Relaxed point defects in BaHfN2 (P4/nmm)

Each is one defect in a periodic cell, named by the atoms that it adds and removes. Nearby atoms may have rearranged, and its site needn't be the most stable one. Unless it was free, the lattice is the bulk crystal's, which may come from another functional.

Ba in place of one Hf atom (Ba17Hf15N32, charge -2), relaxed in r2SCAN:
64
Lattice="-8.265 -8.265 0 8.265 -8.265 0 0 -8.265 8.3926" pbc="T T T"
N 1.181 -15.474 0.784
Ba 3.066 -13.466 1.13
Ba -1.011 -13.44 1.14
Ba -5.189 -9.259 1.132
Ba 7.236 -9.294 1.141
Ba -1.044 -9.3 1.311
Ba 3.1 -9.304 1.306
Ba -1.036 -5.164 1.309
Ba 3.094 -5.158 1.305
N 1.036 -11.454 1.545
N -3.083 -11.379 1.468
N 5.189 -11.343 1.47
N -3.158 -7.23 1.538
N 1.045 -7.232 1.483
N 1.036 -2.994 1.547
N 5.314 -7.229 1.555
Ba 1.006 -15.499 3.241
Hf -3.096 -11.362 3.446
Hf 5.168 -11.365 3.448
Hf -3.078 -15.497 3.541
Hf 1.032 -11.381 3.532
Hf -7.233 -11.347 3.533
Hf -3.113 -7.232 3.524
Hf 1.034 -7.231 3.458
N -3.108 -13.405 4.168
N 5.173 -13.411 4.168
N -5.146 -11.369 4.162
N -1.058 -11.353 4.174
N 3.118 -11.36 4.165
N 7.206 -11.376 4.174
N -3.092 -9.318 4.172
N 1.031 -9.305 4.156
N 5.156 -9.323 4.171
N -1.042 -7.232 4.153
N 3.104 -7.231 4.157
N 1.031 -5.159 4.158
N 1.025 -17.748 4.591
N -1.231 -15.498 4.62
N 3.269 -15.498 4.556
N 1.026 -13.249 4.585
Hf -5.147 -13.404 4.854
Hf 7.205 -13.412 4.861
Hf -1.059 -9.316 4.862
Hf 3.117 -9.324 4.856
Hf -1.07 -17.597 5.023
Hf 3.118 -17.587 5.006
Hf -1.069 -13.398 5.018
Hf 3.119 -13.408 5.005
N -1.078 -21.655 6.827
N -5.118 -17.618 6.818
Ba -7.235 -15.495 6.79
N -5.111 -13.373 6.815
N -1.073 -9.338 6.828
Ba 1.011 -15.496 6.943
N -1.103 -17.647 7
N 3.17 -17.623 6.988
N 3.17 -13.373 6.987
N -1.103 -13.348 6.997
Ba -3.112 -19.63 7.119
Ba 1.023 -19.645 7.1
Ba -3.136 -15.499 7.101
Ba 5.149 -15.498 7.101
Ba -3.109 -11.361 7.119
Ba 1.023 -11.356 7.101

Hf in place of one N atom (Ba16Hf17N31, charge +4, atomic moments summing to 0.6 μB), loosely relaxed in r2SCAN:
64
Lattice="-8.265 -8.265 0 8.265 -8.265 0 0 -8.265 8.3926" pbc="T T T"
Ba -5.157 -10.895 0.247
Ba -1.092 -13.353 1.304
Ba 3.104 -13.168 1.271
Ba -1.026 -9.274 1.288
Ba 3.11 -9.329 1.308
Ba 7.224 -9.27 1.283
Ba -0.95 -5.087 1.297
Ba 3.117 -5.533 1.403
N -2.955 -11.311 1.547
N 1.054 -7.271 1.51
N 5.173 -7.271 1.526
N 0.898 -3.034 1.54
N 0.921 -11.356 1.562
N 5.282 -11.351 1.566
N 1.49 -15.515 1.653
N -3.612 -7.273 1.652
Hf -5.204 -8.414 1.917
Hf -3.095 -15.505 3.491
Hf -7.219 -11.31 3.505
Hf -3.112 -11.309 3.513
Hf 0.988 -11.316 3.524
Hf 5.219 -11.317 3.526
Hf 1.037 -7.239 3.476
Hf 1.026 -15.375 3.636
Hf -3.102 -7.122 3.619
N -1.069 -7.177 4.031
N -0.998 -15.439 4.094
N -3.122 -13.398 4.118
N 3.101 -11.307 4.118
N 3.103 -7.223 4.142
N 1.061 -5.137 4.112
N -3.057 -17.541 4.247
N 1.108 -17.434 4.202
N 0.998 -9.273 4.233
N -3.178 -9.16 4.227
N -0.981 -19.587 4.314
N -5.166 -11.306 4.255
N -1.081 -11.312 4.309
N 1.059 -13.378 4.379
N 5.135 -13.39 4.37
Hf -0.991 -17.48 4.906
Hf -5.168 -13.418 4.894
Hf -1.12 -13.412 4.917
Hf 7.315 -13.422 4.898
Hf 3.099 -9.258 4.9
Hf -1.075 -9.21 4.892
Hf 3.093 -17.568 4.994
Hf 3.099 -13.18 5.084
N -5.188 -17.374 6.842
N -0.922 -21.706 6.862
Ba -2.64 -19.638 6.927
N -0.966 -17.449 6.867
N -5.159 -13.392 6.859
N -1.151 -13.423 6.881
Ba 0.583 -11.349 6.927
N -1.083 -9.164 6.854
N 3.093 -17.541 6.952
Ba 1.092 -19.616 7.139
N 3.111 -13.036 7.051
Ba -3.166 -11.349 7.137
Ba -7.152 -15.496 7.197
Ba -3.189 -15.51 7.209
Ba 0.989 -15.462 7.171
Ba 5.211 -15.476 7.169
